Relaxed structures from a DFT study of these cases:
- an O vacancy with added N near the interface of amorphous Al2O3 on amorphous InGa3Zn2O8
- an O vacancy near the interface of amorphous Al2O3 on amorphous InGa3Zn2O8

They can include metastable forms and reference structures, such as a clean host or a free molecule. Learned potentials proposed many of the starting structures, and made any amorphous part.

A periodic cell (Al52Ga30In10NO157Zn20, net moment 1 μB), relaxed in HSE06:
270
Lattice="11 0 0 0 11 0 0 0 25.3497" pbc="T T T"
Ga 8.365 3.945 0.22
O 7.86 9.365 0.219
O 0.271 9.904 0.276
In 2.526 3.898 0.398
Zn 7.526 0.307 0.697
Zn 3.582 0.684 0.668
O 5.604 7.195 0.698
Ga 5.535 5.243 0.943
Ga 9.576 9.088 0.922
Ga 3.437 7.336 0.976
O 3.679 5.468 1.113
O 8.941 5.499 1.14
O 5.782 3.189 1.192
In 10.972 6.195 1.233
O 1.508 7.719 1.171
O 8.975 2.866 1.595
O 0.332 0.996 1.734
O 2.961 2.307 1.668
Zn 10.924 2.883 1.656
O 3.272 10.126 1.743
Zn 1.429 9.694 1.887
O 8.97 10.545 2.137
O 6.272 0.357 2.191
O 0.728 4.488 2.34
O 9.868 7.804 2.323
Ga 6.038 2.103 2.61
O 3.924 7.819 2.745
O 5.979 5.52 2.778
Zn 8.297 6.419 2.764
Ga 10.277 0.389 3.131
O 7.238 8.005 3.095
Zn 8.676 3.679 3.275
Ga 5.604 7.295 3.318
Ga 2.817 2.025 3.452
Ga 3.84 9.886 3.453
In 7.277 10.011 3.467
O 0.365 9.846 3.59
O 4.644 2.55 3.849
O 7.273 2.453 3.933
Zn 4.763 4.587 3.902
O 0.935 6.739 3.888
Ga 10.698 8.09 3.961
O 2.861 0.365 4.137
Ga 1.248 4.828 4.073
O 9.995 1.838 4.283
O 8.68 5.246 4.303
Zn 2.791 7.141 4.28
O 5.41 9.746 4.38
O 1.749 2.963 4.569
O 3.089 5.218 4.655
O 8.612 10.675 4.943
O 2.945 8.919 5.006
O 5.127 7.21 5.144
Zn 1.592 10.343 5.116
Ga 8.292 1.519 5.205
Ga 5.466 2.459 5.555
O 5.89 4.264 5.617
O 10.018 8.028 5.635
O 0.507 4.703 5.813
Zn 10.683 2.915 5.868
Ga 4.598 8.839 5.956
O 6.624 1.153 6.095
In 7.792 4.98 6.202
Zn 4.786 5.86 6.421
O 8.734 2.859 6.494
In 2.423 3.865 6.509
Zn 10.733 6.34 6.584
O 4.032 2.448 6.727
In 9.105 9.58 6.701
O 0.574 10.294 6.7
O 4.525 10.429 6.973
O 7.087 9.177 7.232
O 0.947 2.485 7.449
Ga 6.291 10.817 7.361
O 9.169 5.729 7.463
O 1.297 7.07 7.497
O 3.595 5.091 7.73
O 6.294 6.004 7.657
Zn 1.472 0.606 7.777
O 4.211 8.036 7.769
Ga 0.842 8.764 7.797
O 8.865 0.269 8.066
Ga 4.427 1.923 8.435
In 8.033 2.213 8.48
O 10.099 8.881 8.498
Ga 3.854 9.775 8.649
O 6.11 1.168 8.676
Zn 2.855 6.696 8.703
In 6.165 7.822 8.774
O 3.141 0.731 8.867
O 2.037 9.513 8.923
Ga 5.451 4.83 8.956
O 7.123 3.988 9.075
Ga 0.365 2.736 9.224
Zn 8.782 5.132 9.235
O 9.646 3.22 9.53
O 4.479 3.3 9.641
O 5.468 9.7 9.617
O 0.266 0.861 9.674
Ga 9.597 10.935 9.774
O 1.591 3.939 9.882
Ga 9.487 7.915 9.932
O 4.858 6.293 9.967
O 7.771 7.311 9.971
Zn 1.951 0.058 10.369
O 10.069 6.243 10.364
Zn 6.298 0.244 10.545
O 8.204 1.008 10.527
O 2.12 6.893 10.652
Ga 3.086 3.342 10.838
O 9.774 9.481 11.009
In 0.72 5.397 11.214
O 2.986 9.785 11.34
O 2.487 1.734 11.524
In 9.114 2.613 11.652
Zn 7.796 6.302 11.737
Ga 4.411 6.363 11.765
Ga 2.197 8.272 11.907
O 3.562 4.657 12.048
O 5.354 1.008 12.071
O 10.925 3.575 12.085
O 8.153 4.453 12.143
O 6.049 6.918 12.414
Zn 3.758 0.077 12.547
N 10.324 1.145 12.835
Ga 1.177 1.481 12.843
Ga 9.841 9.044 12.852
O 3.485 7.462 13.002
O 8.479 7.812 12.974
O 0.624 8.302 12.989
O 0.704 5.63 13.316
Ga 6.182 1.874 13.426
O 2.076 0.023 13.553
O 8.011 2.143 13.638
Ga 6.727 8.23 13.554
O 5.972 3.676 13.714
Al 0.142 4.052 13.832
Zn 4.102 4.143 13.791
Al 7.826 4.081 13.843
O 6.56 10.021 13.802
O 1.382 2.801 14.052
Al 0.739 7.052 14.287
O 9.732 10.016 14.41
Ga 9.469 0.967 14.614
O 9.545 4.031 14.612
O 7.511 5.598 14.81
Al 3.765 7.499 14.844
O 4.217 5.709 15.043
O 5.533 1.355 15.135
O 5.794 7.605 15.115
O 3.432 9.29 15.13
Al 2.081 10.467 15.198
O 2.115 6.821 15.305
O 10.353 7.281 15.314
Al 6.5 10.841 15.33
O 3.323 3.44 15.536
Al 5.895 5.786 15.644
Al 8.795 6.491 15.733
Al 1.511 2.529 15.838
O 8.101 0.383 15.912
O 10.585 1.924 15.93
O 0.855 4.303 15.91
Al 2.556 5.139 15.883
Al 9.993 8.995 15.915
O 0.713 9.66 16.043
O 2.332 0.972 16.064
O 8.316 8.22 16.097
Al 4.833 2.705 16.179
Al 9.882 3.589 16.397
O 5.866 4.13 16.506
O 5.795 9.799 16.54
Al 6.648 8.212 16.752
Al 4.133 9.345 16.777
O 9.061 5.198 16.946
O 8.177 2.885 16.971
O 4.124 7.635 17.047
O 6.761 6.376 17.186
Al 7.393 4.432 17.372
Al 8.061 1.223 17.483
O 2.659 5.307 17.627
O 2.951 10.204 17.63
O 4.403 1.949 17.672
O 1.644 2.584 17.787
Al 1.2 9.63 17.781
Al 2.774 1.038 17.921
O 10.292 9.13 18.129
O 10.425 3.495 18.214
Al 2.942 6.976 18.164
O 1.492 7.969 18.247
O 6.638 0.623 18.337
Al 1.277 4.349 18.35
O 9.465 0.833 18.482
Al 0.026 1.822 18.523
O 6.94 8.537 18.48
O 0.995 0.228 18.582
O 0.218 5.752 18.606
Al 7.347 6.837 18.945
Al 9.564 5.079 18.964
Al 10.845 7.455 18.969
O 7.607 4.793 19.094
O 9.091 6.879 19.098
Al 5.236 1.557 19.215
Al 9.562 10.27 19.345
Al 6.476 10.064 19.398
O 4.808 9.366 19.63
O 3.496 0.939 19.669
O 3.554 6.804 19.789
O 6.059 2.915 20.136
O 1.972 4.263 20.08
O 6.053 6.445 20.099
O 0.572 1.913 20.244
O 8.068 10.101 20.221
Al 1.082 0.169 20.474
Al 6.237 4.704 20.528
O 5.812 0.467 20.625
Al 4.999 7.843 20.624
O 2.191 9.755 20.591
O 9.878 4.714 20.686
O 0.28 7.509 20.689
Al 3.87 10.473 20.673
Al 3.034 5.503 20.833
O 10.538 10.343 20.775
Al 1.396 3.044 21.246
O 4.459 4.601 21.393
Al 6.668 1.821 21.482
Al 0.139 5.838 21.54
Al 1.819 8.163 21.534
O 6.344 8.622 21.573
O 1.895 6.265 21.935
O 3.685 8.224 21.875
Al 7.707 9.589 21.881
O 8.341 2.356 21.976
O 7.273 4.885 22.035
Al 8.959 4.224 22.147
O 1.097 0.418 22.27
O 2.772 2.454 22.252
O 0.507 3.993 22.398
O 4.003 10.943 22.477
Al 10.719 10.191 22.587
Al 4.222 3.384 22.655
O 9.189 9.068 22.712
O 7.199 0.112 22.843
O 5.71 2.448 22.844
O 9.875 6.043 22.774
Al 2.568 0.828 23.038
O 0.906 8.844 23.037
Al 6.651 5.78 23.438
O 5.086 6.416 23.412
Al 8.528 1.372 23.463
Al 9.329 7.486 23.541
Al 4.291 7.932 23.475
Al 5.467 10.823 23.509
O 10.029 0.486 23.869
O 9.321 3.778 23.941
O 7.657 7.124 24.022
Al 0.086 3.977 24.067
O 5.466 9.16 24.125
O 4.11 3.485 24.413
O 2.963 8.038 24.631
O 2.148 0.559 24.69
Al 5.764 2.592 24.766
O 6.693 4.6 24.826
Al 1.127 8.403 24.777
O 5.171 0.864 24.9
O 7.58 1.911 24.865
O 0.967 5.156 25.013
O 10.34 7.716 24.984
Al 6.648 8.2 25.046
O 0.561 2.602 25.067
Al 0.438 0.759 25.218

A periodic cell (Al52Ga30In10NO157Zn20, charge -1), relaxed in HSE06:
270
Lattice="11 0 0 0 11 0 0 0 25.3497" pbc="T T T"
Ga 8.349 3.94 0.235
O 7.843 9.361 0.182
O 0.259 9.897 0.262
In 2.51 3.895 0.418
O 5.553 7.192 0.627
Zn 7.542 0.32 0.693
Zn 3.576 0.66 0.677
Ga 9.557 9.084 0.9
Ga 5.522 5.254 0.956
Ga 3.427 7.34 0.992
O 3.663 5.463 1.12
O 8.93 5.513 1.092
O 5.776 3.198 1.194
In 10.959 6.191 1.225
O 1.496 7.718 1.165
O 2.913 2.274 1.649
O 8.956 2.868 1.611
Zn 10.903 2.844 1.686
O 3.251 10.088 1.734
O 0.279 0.956 1.793
Zn 1.389 9.734 1.898
O 8.954 10.557 2.062
O 6.243 0.374 2.159
O 0.714 4.47 2.315
O 9.849 7.801 2.288
Ga 6.07 2.123 2.625
Zn 8.248 6.356 2.739
O 5.971 5.561 2.778
O 3.916 7.791 2.771
O 7.238 7.984 3.049
Ga 10.174 0.353 3.225
Ga 2.809 2.013 3.443
Zn 8.725 3.558 3.381
Ga 5.602 7.332 3.417
Ga 3.824 9.836 3.449
In 7.253 10.005 3.393
O 0.346 9.832 3.6
O 4.614 2.599 3.791
Zn 4.733 4.632 3.89
O 0.907 6.731 3.861
Ga 10.666 8.076 3.927
O 7.273 2.424 3.973
O 2.886 0.345 4.126
Ga 1.216 4.815 4.052
O 8.685 5.223 4.279
Zn 2.754 7.135 4.316
O 5.417 9.606 4.315
O 9.925 1.852 4.367
O 1.726 2.946 4.549
O 3.039 5.217 4.607
O 8.682 10.615 4.762
O 2.97 8.902 5.041
Zn 1.603 10.32 5.103
O 5.15 7.152 5.232
Ga 8.242 1.401 5.4
Ga 5.432 2.483 5.488
O 5.86 4.287 5.597
O 9.983 8 5.592
O 6.426 1.031 5.848
O 0.449 4.699 5.786
Zn 10.588 2.944 5.923
Ga 4.654 8.815 5.992
In 7.784 4.976 6.171
O 8.629 2.955 6.533
In 2.366 3.855 6.475
Zn 4.771 5.79 6.53
Zn 10.721 6.362 6.57
In 9.037 9.513 6.639
O 4.011 2.477 6.692
O 0.585 10.345 6.684
O 4.6 10.404 6.994
O 7.018 9.074 7.173
O 8.424 0.427 7.335
Ga 6.434 10.856 7.299
O 9.137 5.78 7.447
O 0.912 2.472 7.469
O 1.237 7.145 7.497
Zn 1.55 0.624 7.72
O 3.401 5.135 7.674
O 6.304 5.883 7.754
O 4.221 8.006 7.82
Ga 0.798 8.841 7.814
Ga 4.465 1.961 8.383
O 10.043 8.903 8.434
In 8.132 2.16 8.548
O 6.136 1.208 8.637
Ga 3.905 9.775 8.635
Zn 2.791 6.716 8.654
O 3.167 0.79 8.849
In 6.175 7.809 8.783
O 2.069 9.562 8.893
Ga 5.676 4.797 9.175
Zn 8.915 5.127 9.211
Ga 0.45 2.714 9.278
O 7.293 3.95 9.343
O 9.736 3.224 9.543
O 4.531 3.334 9.615
O 5.476 9.693 9.657
O 0.296 0.878 9.807
O 1.639 3.967 9.901
Ga 9.495 7.997 9.905
O 4.96 6.27 10.04
O 7.774 7.431 10.036
Zn 2.02 0.068 10.334
O 10.101 6.312 10.348
Zn 6.314 0.245 10.505
O 8.256 1.002 10.48
O 2.174 6.942 10.678
Ga 3.136 3.37 10.828
Ga 9.9 0.199 10.933
In 0.764 5.473 11.225
O 9.884 9.369 11.186
O 3.008 9.812 11.367
O 2.53 1.77 11.544
In 9.146 2.804 11.671
Zn 7.821 6.37 11.731
Ga 4.442 6.388 11.804
Ga 2.238 8.305 11.962
O 5.397 1.017 12.063
O 10.951 3.733 12.082
O 3.612 4.671 12.055
O 8.132 4.534 12.202
Zn 3.736 0.177 12.529
O 6.076 6.933 12.467
N 10.277 1.047 12.599
Ga 1.106 1.491 12.783
O 3.513 7.47 13.05
Ga 9.903 8.936 13.013
O 8.518 7.734 13.121
O 0.713 8.323 13.109
Ga 6.216 1.866 13.429
O 0.802 5.678 13.369
O 2.049 0.063 13.546
O 8.045 2.164 13.645
Ga 6.753 8.219 13.611
O 5.987 3.661 13.747
Al 0.179 4.112 13.847
Zn 4.12 4.139 13.792
O 6.604 10.012 13.816
Al 7.817 4.109 13.884
O 1.346 2.784 14.017
Al 0.802 7.067 14.38
Ga 9.466 0.93 14.488
O 9.748 9.998 14.505
O 9.558 4.11 14.611
O 7.489 5.591 14.871
Al 3.793 7.508 14.887
O 5.534 1.342 15.127
O 4.225 5.699 15.06
O 3.447 9.307 15.149
O 5.792 7.604 15.157
Al 2.079 10.469 15.175
Al 6.508 10.832 15.339
O 2.159 6.835 15.403
O 10.389 7.289 15.375
O 3.326 3.42 15.516
Al 5.883 5.786 15.694
Al 8.823 6.482 15.72
O 10.559 1.926 15.822
Al 1.496 2.51 15.797
O 8.094 0.396 15.892
O 0.879 4.298 15.885
Al 2.582 5.121 15.894
Al 10.008 8.996 16.028
O 2.325 0.964 16.065
O 8.32 8.19 16.134
O 0.754 9.644 16.061
Al 4.838 2.693 16.169
Al 9.859 3.572 16.374
O 5.851 4.121 16.536
O 5.81 9.795 16.558
Al 6.655 8.202 16.786
Al 4.146 9.359 16.798
O 8.169 2.89 16.958
O 9.058 5.198 16.96
O 4.132 7.648 17.07
O 6.729 6.366 17.237
Al 7.388 4.437 17.382
Al 8.057 1.22 17.459
O 2.672 5.286 17.641
O 4.404 1.94 17.664
O 2.973 10.218 17.66
O 1.633 2.575 17.775
Al 1.24 9.634 17.786
Al 2.776 1.047 17.917
O 10.273 9.128 18.09
O 10.424 3.482 18.188
Al 2.937 6.968 18.162
O 6.644 0.624 18.344
Al 1.276 4.338 18.347
O 1.49 7.97 18.262
O 9.472 0.835 18.454
Al 0.028 1.819 18.532
O 6.949 8.533 18.511
O 0.989 0.222 18.585
O 0.219 5.744 18.587
Al 9.563 5.073 18.952
Al 7.346 6.828 18.971
Al 10.846 7.443 18.969
O 7.612 4.785 19.107
O 9.095 6.875 19.109
Al 5.239 1.552 19.209
Al 9.564 10.279 19.329
Al 6.471 10.052 19.431
O 4.789 9.365 19.616
O 3.487 0.954 19.67
O 3.547 6.796 19.79
O 6.06 2.904 20.135
O 1.954 4.257 20.084
O 6.047 6.436 20.117
O 0.563 1.91 20.246
O 8.08 10.141 20.221
Al 1.082 0.165 20.474
Al 6.23 4.691 20.536
O 5.794 0.459 20.625
Al 4.989 7.844 20.62
O 2.188 9.755 20.585
O 9.889 4.702 20.673
O 0.282 7.498 20.685
Al 3.866 10.48 20.668
Al 3.028 5.495 20.833
O 10.543 10.327 20.76
Al 1.381 3.039 21.256
O 4.446 4.576 21.379
Al 6.664 1.809 21.488
Al 0.136 5.828 21.542
Al 1.817 8.163 21.534
O 6.353 8.662 21.507
O 1.891 6.256 21.938
O 3.679 8.23 21.871
Al 7.713 9.613 21.876
O 8.339 2.357 21.964
O 7.272 4.874 22.032
Al 8.962 4.226 22.144
O 1.086 0.418 22.266
O 2.753 2.451 22.262
O 0.485 3.98 22.409
O 3.986 10.949 22.472
Al 10.713 10.191 22.587
Al 4.209 3.377 22.659
O 9.185 9.067 22.7
O 7.188 0.131 22.83
O 5.699 2.448 22.841
O 9.85 6.034 22.754
O 0.905 8.845 23.029
Al 2.551 0.825 23.051
O 5.08 6.412 23.333
Al 6.639 5.769 23.432
Al 8.53 1.4 23.466
Al 9.315 7.481 23.53
Al 4.276 7.918 23.474
Al 5.453 10.832 23.501
O 10.014 0.484 23.864
O 9.305 3.755 23.939
O 7.639 7.125 23.996
Al 0.069 3.944 24.083
O 5.459 9.159 24.086
O 4.094 3.488 24.414
O 2.952 8.024 24.626
O 2.126 0.548 24.699
Al 5.747 2.598 24.774
O 6.676 4.603 24.823
Al 1.122 8.4 24.777
O 5.145 0.869 24.887
O 7.563 1.918 24.861
O 0.954 5.136 25.004
O 10.336 7.712 24.958
Al 6.632 8.201 25.024
O 0.527 2.575 25.09
Al 0.417 0.745 25.254

A periodic cell (Al52Ga30In10O158Zn20), relaxed in r2SCAN:
270
Lattice="11 0 0 0 11 0 0 0 25.3497" pbc="T T T"
Ga 8.27 3.904 0.208
O 7.856 9.396 0.172
O 0.272 9.901 0.257
In 2.458 3.884 0.44
O 5.459 7.139 0.359
Zn 7.568 0.352 0.681
Zn 3.579 0.661 0.72
Ga 5.489 5.239 0.925
Ga 9.57 9.1 0.899
O 8.903 5.486 0.998
Ga 3.416 7.335 0.972
O 3.637 5.457 1.123
O 5.825 3.242 1.17
O 1.51 7.729 1.154
In 10.971 6.186 1.257
O 8.968 2.825 1.542
O 3.009 2.289 1.673
Zn 10.9 2.833 1.716
O 3.306 10.03 1.68
O 0.366 0.965 1.766
Zn 1.437 9.713 1.891
O 8.994 10.568 2.078
O 6.274 0.359 2.156
O 0.79 4.431 2.268
O 9.843 7.796 2.28
Ga 6.037 2.108 2.583
Zn 8.243 6.407 2.633
O 5.999 5.577 2.719
O 3.972 7.775 2.741
O 7.195 8.032 2.853
Ga 10.286 0.341 3.18
Zn 8.742 3.649 3.242
Ga 5.641 7.32 3.431
Ga 3.876 9.81 3.41
In 7.314 10.012 3.431
Ga 2.843 1.992 3.46
O 0.408 9.816 3.595
O 0.935 6.699 3.736
O 4.66 2.55 3.829
O 7.298 2.468 3.878
Zn 4.792 4.602 3.859
Ga 10.702 8.054 3.916
Ga 1.261 4.795 4.028
O 2.911 0.3 4.085
O 10.025 1.913 4.199
O 8.75 5.284 4.151
Zn 2.765 7.105 4.252
O 5.455 9.632 4.347
O 1.747 2.926 4.556
O 3.1 5.207 4.576
O 8.758 10.687 4.844
O 2.997 8.849 4.997
Ga 8.341 1.528 5.13
Zn 1.667 10.308 5.14
O 5.281 7.146 5.246
Ga 5.522 2.461 5.525
O 5.949 4.273 5.527
O 10.057 8.003 5.587
Zn 10.756 2.912 5.839
O 0.524 4.739 5.768
O 6.679 1.099 6.001
Ga 4.633 8.781 5.976
In 7.894 5.013 6.06
O 8.763 2.904 6.399
In 2.461 3.877 6.474
Zn 4.905 5.74 6.497
Zn 10.845 6.404 6.601
O 4.086 2.425 6.697
In 9.227 9.595 6.685
O 0.775 10.268 6.786
O 4.564 10.403 6.97
O 7.176 9.167 7.24
Ga 6.347 10.798 7.301
O 1.02 2.51 7.428
O 9.216 5.802 7.373
O 1.431 7.076 7.536
O 3.601 5.062 7.713
Zn 1.551 0.652 7.846
O 6.421 5.794 7.76
O 4.3 8.018 7.78
Ga 1.019 8.775 7.936
O 9.032 0.291 8.053
In 8.113 2.218 8.342
Ga 4.489 1.925 8.41
O 10.216 8.753 8.373
O 6.188 1.157 8.626
Zn 3.025 6.678 8.662
Ga 3.93 9.782 8.684
In 6.239 7.785 8.762
O 3.231 0.722 8.937
Zn 8.845 5.223 9.127
Ga 0.453 2.765 9.208
Ga 5.69 4.762 9.175
O 2.167 9.447 9.206
O 9.74 3.304 9.338
O 7.324 3.908 9.582
O 0.408 0.902 9.692
O 4.593 3.27 9.675
O 5.498 9.646 9.705
Ga 9.694 0.02 9.817
Ga 9.531 7.889 9.811
O 7.855 7.142 9.897
O 1.658 3.955 9.981
O 4.95 6.266 9.975
O 10.212 6.249 10.265
Zn 6.343 0.251 10.516
O 8.247 1.065 10.515
Zn 2.13 0.135 10.559
O 2.446 7.036 10.736
O 9.595 9.434 10.828
Ga 3.211 3.362 10.875
In 0.953 5.619 11.045
In 8.708 2.961 11.254
O 2.528 1.834 11.65
Ga 4.373 6.44 11.738
Zn 7.838 6.442 11.754
O 2.939 10.049 11.906
O 10.676 3.148 12.037
O 5.457 0.883 12.128
O 3.604 4.699 12.088
Ga 2.267 8.396 12.063
O 8.34 4.67 12.341
O 10.706 10.965 12.305
O 6.054 6.942 12.418
Ga 1.019 1.961 12.615
Ga 9.877 9.268 12.729
O 8.47 7.973 12.963
O 0.604 8.301 12.973
Zn 4.431 10.362 13.049
O 0.483 5.606 13.1
O 3.542 7.469 13.079
Ga 6.285 1.796 13.439
O 0.087 0.673 13.552
Al 10.817 4.077 13.565
Ga 6.727 8.186 13.612
O 8.169 2.055 13.661
O 6.064 3.613 13.663
Zn 4.199 4.188 13.815
Al 7.821 4.09 13.926
O 6.231 9.967 13.904
O 1.195 3.082 14.058
Al 0.675 6.979 14.167
O 9.489 9.993 14.457
O 9.507 4.136 14.72
Ga 9.399 0.895 14.752
O 3.336 9.386 14.761
O 7.436 5.58 14.89
Al 3.723 7.587 14.943
O 5.479 1.361 15.146
O 4.192 5.734 15.12
O 2.036 6.756 15.222
O 10.308 7.187 15.228
O 5.796 7.601 15.197
O 3.275 3.438 15.508
Al 6.329 10.824 15.466
Al 2.157 10.303 15.619
Al 5.842 5.785 15.74
Al 8.806 6.385 15.742
O 2.222 1.001 15.8
Al 1.401 2.551 15.781
Al 9.92 8.895 15.764
O 10.514 1.931 15.945
Al 2.537 5.131 15.902
O 7.955 0.323 15.994
O 0.589 9.559 16.132
Al 4.739 2.667 16.202
O 0.844 4.29 16.247
O 8.325 8.112 16.176
Al 9.844 3.573 16.466
O 5.797 4.077 16.539
O 5.679 9.736 16.649
Al 6.652 8.189 16.786
O 8.123 2.827 16.972
O 8.987 5.16 17.025
O 3.937 7.716 17.05
O 6.651 6.337 17.292
Al 7.329 4.351 17.416
O 2.793 10.207 17.379
Al 7.964 1.178 17.556
Al 4.279 9.331 17.622
O 4.309 1.849 17.678
O 2.693 5.29 17.659
O 1.58 2.486 17.792
Al 1.006 9.534 17.9
Al 2.666 1.033 17.973
Al 1.196 4.338 18.207
Al 2.904 6.922 18.249
O 10.35 3.446 18.271
O 6.561 0.566 18.416
O 1.472 7.925 18.383
O 10.259 9.062 18.364
O 9.42 0.797 18.49
O 6.901 8.502 18.532
O 0.943 0.185 18.6
Al 10.965 1.788 18.555
O 0.152 5.735 18.606
Al 9.516 5.017 19.006
Al 7.288 6.803 18.991
O 7.575 4.638 19.139
Al 10.758 7.399 19.079
O 9.012 6.801 19.202
Al 5.148 1.437 19.253
O 4.626 9.45 19.34
Al 9.511 10.283 19.43
Al 6.409 9.921 19.594
O 3.37 0.842 19.691
O 3.595 6.755 19.87
O 1.906 4.237 20.035
O 6.004 2.762 20.18
O 6.071 6.31 20.156
O 0.504 1.882 20.273
O 8.033 10.212 20.296
Al 1.045 0.159 20.513
Al 6.233 4.545 20.515
O 2.078 9.699 20.55
O 5.641 0.325 20.671
O 9.88 4.668 20.721
Al 3.799 10.333 20.75
Al 2.986 5.412 20.819
O 0.191 7.438 20.792
O 10.489 10.365 20.848
Al 5.025 7.487 20.993
Al 1.357 3.032 21.221
O 6.299 8.757 21.245
O 4.421 4.512 21.376
Al 6.646 1.638 21.536
Al 1.743 8.156 21.545
Al 0.135 5.771 21.62
O 3.669 8.45 21.831
O 8.31 2.337 21.919
O 1.93 6.274 21.945
Al 7.666 9.636 21.927
O 7.234 4.824 22.032
Al 8.898 4.174 22.108
O 2.719 2.423 22.232
O 1.069 0.395 22.309
O 0.558 4.015 22.418
O 3.928 10.947 22.539
Al 4.178 3.308 22.637
Al 10.669 10.208 22.64
O 9.135 9.057 22.74
O 7.101 0.143 22.795
O 5.651 2.361 22.849
O 5.162 6.692 22.778
O 9.831 5.941 22.859
O 0.862 8.838 23.043
Al 2.518 0.84 23.081
Al 6.585 5.824 23.341
Al 8.699 1.685 23.536
Al 9.305 7.453 23.547
Al 4.248 8.063 23.462
Al 5.421 10.924 23.525
O 10.019 0.54 23.917
O 9.309 3.56 23.878
O 7.588 7.161 23.937
O 5.496 9.215 24.037
Al 0.069 3.984 24.077
O 4.07 3.52 24.389
O 2.932 8.003 24.582
O 2.141 0.573 24.737
O 6.597 4.646 24.719
Al 5.711 2.618 24.757
Al 1.097 8.391 24.778
O 7.532 1.978 24.851
O 5.145 0.896 24.955
O 0.932 5.198 24.983
O 10.315 7.71 24.974
Al 6.642 8.252 25.015
O 0.563 2.617 25.087
Al 0.44 0.762 25.265
